Relaxed structures: P42/mnm RuO2(110) on P-6m2 ZrTe(10-10)

4 cells of RuO2(110) on 5 of ZrTe(10-10), with [1-1-2] along [2-423]; the film is strained by −2.8% and −4.1% in the plane and +1.8% along its normal. The learned potential PET-MAD placed the film on the substrate, for up to three pairs of terminations. DFT then relaxed up to 6 Å on each side of the interface, with the rest of the substrate held and the rest of the film rigid, and the same atoms of each slab alone.

The interface (64 O, 32 Ru, 20 Te and 20 Zr atoms), relaxed in r2SCAN+rVV10:
136
Lattice="-7.5708 3.8735 0 -3.7854 -7.747 0 0 0 38.4" pbc="T T F"
Zr -9.476 -3.872 6.537
Zr -5.69 -3.872 6.537
Zr -1.905 -3.872 6.537
Zr -5.69 0.001 6.537
Zr -1.905 0.001 6.537
Te -3.796 -5.81 7.288
Te -7.581 -1.937 7.288
Te -3.796 -1.937 7.288
Te -7.581 1.937 7.288
Te -3.796 1.937 7.288
Zr -7.574 -3.875 9.497
Zr -3.788 -3.875 9.497
Zr -7.574 -0.001 9.497
Zr -3.788 -0.001 9.497
Zr -0.003 -0.001 9.497
Te -5.681 -5.811 10.613
Te -9.466 -1.938 10.613
Te -5.681 -1.938 10.613
Te -1.895 -1.938 10.613
Te -5.681 1.936 10.613
Zr -5.679 -0.002 12.739
Zr -9.429 -3.885 12.823
Zr -5.717 -3.861 12.824
Zr -1.925 -3.844 12.766
Zr -1.864 -0.032 12.767
Te -3.787 -5.809 13.848
Te -7.561 -1.879 13.968
Te -3.799 -1.919 13.993
Te -7.561 1.914 13.982
Te -3.799 1.879 13.96
Zr -3.783 -7.697 16.044
Zr -7.575 -3.878 16.033
Zr -3.797 -3.934 16.061
Te -5.651 -5.819 17.171
Te -9.506 -1.953 17.186
Te -1.896 -1.94 17.45
Zr -7.365 -0.065 17.562
Zr -4.01 0.046 17.561
Te -5.653 -2.419 17.69
Te -5.72 2.394 17.652
O -7.196 -0.256 19.412
O -4.182 0.28 19.405
O -10.017 -1.231 19.74
O -5.168 -6.434 19.753
O -7.206 -4.997 20.783
O -7.972 -2.696 20.782
Ru -3.798 -5.78 20.902
O -10.777 -3.692 20.935
Ru -8.531 -0.912 20.915
Ru -5.689 0.026 20.939
Ru -2.866 0.962 20.914
Ru -8.984 -4.324 21.045
O -4.396 -3.999 20.955
Ru -6.19 -3.369 21.037
O -1.526 -3.013 21.019
O -5.139 -1.767 20.959
O -2.287 -0.806 21.011
O -6.246 1.819 20.952
Ru -3.335 -2.401 21.094
Ru -8.05 2.455 21.092
O -5.254 -6.258 22.203
O -9.923 -1.437 22.209
O -7.095 -0.439 22.214
O -4.291 0.493 22.22
O -8.989 -4.321 22.919
O -6.191 -3.365 22.916
O -3.341 -2.394 22.962
O -8.051 2.457 22.96
O -3.427 -6.903 24.154
Ru -5.231 -6.264 24.151
O -7.03 -5.623 24.173
O -4.181 -4.656 24.151
Ru -7.589 -3.843 24.205
Ru -4.76 -2.882 24.207
O -8.147 -2.062 24.175
Ru -1.911 -1.906 24.215
Ru -9.947 -1.422 24.154
O -5.317 -1.103 24.184
Ru -7.111 -0.448 24.163
O -2.479 -0.132 24.17
O -8.912 0.193 24.167
Ru -4.281 0.509 24.167
O -6.076 1.164 24.183
Ru -6.634 2.943 24.209
O -9.009 -4.327 25.463
O -6.17 -3.358 25.463
O -3.331 -2.39 25.463
O -8.062 2.452 25.463
O -5.223 -6.263 26.123
O -9.955 -1.422 26.123
O -7.116 -0.453 26.123
O -4.277 0.515 26.123
Ru -3.805 -5.779 27.377
O -7.208 -4.966 27.398
Ru -9.008 -4.327 27.433
O -4.369 -3.997 27.398
O -10.808 -3.686 27.413
Ru -6.169 -3.358 27.433
O -1.53 -3.029 27.398
O -7.969 -2.718 27.413
Ru -3.33 -2.39 27.433
O -5.13 -1.749 27.413
Ru -8.537 -0.937 27.377
O -2.291 -0.781 27.413
Ru -5.698 0.031 27.377
Ru -2.858 1 27.377
O -6.262 1.813 27.398
Ru -8.062 2.452 27.433
O -5.226 -6.255 28.628
O -9.958 -1.413 28.628
O -7.119 -0.445 28.628
O -4.28 0.523 28.628
O -9.001 -4.346 29.383
O -6.162 -3.378 29.383
O -3.323 -2.409 29.383
O -8.055 2.433 29.383
Ru -5.221 -6.275 30.503
Ru -9.953 -1.433 30.503
Ru -7.114 -0.465 30.503
Ru -4.275 0.504 30.503
O -3.425 -6.91 30.641
O -8.156 -2.069 30.641
O -5.317 -1.1 30.641
O -2.478 -0.132 30.641
O -7.019 -5.641 30.687
O -4.18 -4.673 30.687
Ru -7.588 -3.854 30.712
Ru -4.749 -2.886 30.712
Ru -1.91 -1.917 30.712
O -8.912 0.169 30.687
O -6.072 1.137 30.687
Ru -6.642 2.925 30.712
O -9.016 -4.318 31.862
O -6.177 -3.349 31.862
O -3.338 -2.381 31.862
O -8.069 2.461 31.862

The strained slab of P42/mnm RuO2(110) alone (64 O and 32 Ru atoms), relaxed in r2SCAN+rVV10:
96
Lattice="-7.5708 3.8735 0 -3.7854 -7.747 0 0 0 25.6" pbc="T T F"
O -4.282 0.537 6.581
O -5.29 -6.274 6.863
O -9.959 -1.405 6.852
O -7.052 -0.425 6.863
Ru -5.564 0.054 7.931
Ru -2.972 0.941 7.933
Ru -3.827 -5.811 7.957
O -10.806 -3.723 8.005
O -7.949 -2.748 8.009
O -5.096 -1.784 8.008
Ru -8.493 -0.948 7.957
O -2.296 -0.827 8.011
O -7.225 -4.981 8.102
O -4.374 -4.019 8.101
O -1.519 -3.045 8.097
O -6.246 1.807 8.101
Ru -6.162 -3.382 8.221
Ru -8.056 2.427 8.222
Ru -9.007 -4.338 8.251
Ru -3.319 -2.427 8.255
O -5.227 -6.301 9.291
O -9.941 -1.456 9.287
O -7.086 -0.483 9.291
O -4.263 0.478 9.367
O -9.016 -4.306 10.098
O -6.175 -3.345 10.083
O -3.332 -2.386 10.1
O -8.066 2.465 10.083
Ru -5.231 -6.266 11.233
Ru -9.955 -1.421 11.238
Ru -7.107 -0.45 11.232
O -3.429 -6.902 11.283
O -7.025 -5.615 11.292
O -4.187 -4.655 11.258
O -8.152 -2.058 11.283
O -5.314 -1.099 11.319
O -2.475 -0.131 11.317
O -8.91 0.189 11.258
Ru -4.277 0.516 11.296
O -6.078 1.164 11.29
Ru -7.59 -3.835 11.359
Ru -4.752 -2.877 11.36
Ru -1.908 -1.906 11.36
Ru -6.647 2.942 11.36
O -9.009 -4.327 12.592
O -6.17 -3.358 12.592
O -3.331 -2.39 12.592
O -8.062 2.452 12.592
O -5.223 -6.263 13.252
O -9.955 -1.421 13.252
O -7.116 -0.453 13.252
O -4.277 0.515 13.252
Ru -3.805 -5.779 14.506
O -7.208 -4.966 14.527
O -4.369 -3.997 14.527
O -10.808 -3.686 14.542
O -1.53 -3.029 14.527
O -7.969 -2.717 14.542
O -5.13 -1.749 14.542
Ru -8.536 -0.937 14.506
O -2.291 -0.781 14.542
Ru -5.697 0.032 14.506
Ru -2.858 1 14.506
O -6.261 1.813 14.527
Ru -9.008 -4.326 14.562
Ru -6.169 -3.358 14.562
Ru -3.33 -2.389 14.562
Ru -8.062 2.452 14.562
O -5.226 -6.255 15.757
O -9.957 -1.413 15.757
O -7.118 -0.445 15.757
O -4.279 0.523 15.757
O -9.001 -4.346 16.512
O -6.162 -3.377 16.512
O -3.323 -2.409 16.512
O -8.055 2.433 16.512
Ru -5.221 -6.275 17.632
Ru -9.953 -1.433 17.632
Ru -7.114 -0.465 17.632
Ru -4.275 0.504 17.632
O -3.425 -6.91 17.77
O -7.019 -5.641 17.816
O -4.18 -4.673 17.816
Ru -7.588 -3.854 17.841
Ru -4.749 -2.885 17.841
O -8.156 -2.068 17.77
Ru -1.91 -1.917 17.841
O -5.317 -1.1 17.77
O -2.478 -0.132 17.77
O -8.911 0.169 17.816
O -6.072 1.138 17.816
Ru -6.641 2.925 17.841
O -9.016 -4.317 18.991
O -6.177 -3.349 18.991
O -3.337 -2.381 18.991
O -8.069 2.461 18.991
